Crystal record: La2SbTe (Imma)

La2SbTe was derived from La2SbSe (P4/mmm; itself a constructed crystal) by rearranging the Se and Sb atoms into a pattern of space group Imma, then replacing Se by Te.

Method
r2SCAN: meta-GGA DFT (VASP), gave the structure
PBEsol: plane-wave DFT (VASP), relaxed for itself
MACE-MPA-0: machine-learned potential, relaxed for itself

Computing times, on virtual CPUs of a shared AMD EPYC server
Method | k-points | One run
r2SCAN (VASP) | 5×5×5 | 45 min on 16 CPUs
PBEsol (VASP) | 5×5×5 | 4.6 min on 16 CPUs
v2-sregTM (VASP) | 5×5×5 | 4.2 min on 16 CPUs
MACE-MPA-0 | n/a | under 1 s on 1 CPU
One run is the wall time to compute the 16-atom cell from scratch, at fixed geometry with those k-points, plus any analysis of its bands, orbitals and charges, which differs between methods.

The density of states is a broadened average over interpolated bands, and can be 20% or more from the value at the Fermi level itself.

Structure
Orthorhombic, Imma (No. 74), with a = 9.227 Å, b = 13.054 Å, c = 9.228 Å
Te 4a (0, 0, 0), 4c (1/4, 1/4, 1/4)
Sb 4d (1/4, 1/4, 3/4), 4b (0, 0, 1/2)
La 4e (0, 3/4, 0.006), 8g (1/4, 0.0031, 3/4), 4e (0, 1/4, 0.505)

Properties
Method | Formation energy (eV/atom) | Volume per atom (Å³) | Bulk modulus (GPa) | Density of states within 0.4 eV of E_F (states/eV per atom)
r2SCAN | −1.733 | 34.73 | n/a | 0.45
PBEsol | −1.463 | 33.12 | n/a | 0.46
MACE-MPA-0 | −1.492 | 34.59 | 51 | n/a

It has no band gap in r2SCAN, and the states at the Fermi level are mainly La d. r2SCAN in the program GPAW has no result, as it didn't converge within the allowed steps.

Stability
At 0 K, MACE-MPA-0 finds no imaginary vibration at the zone centre.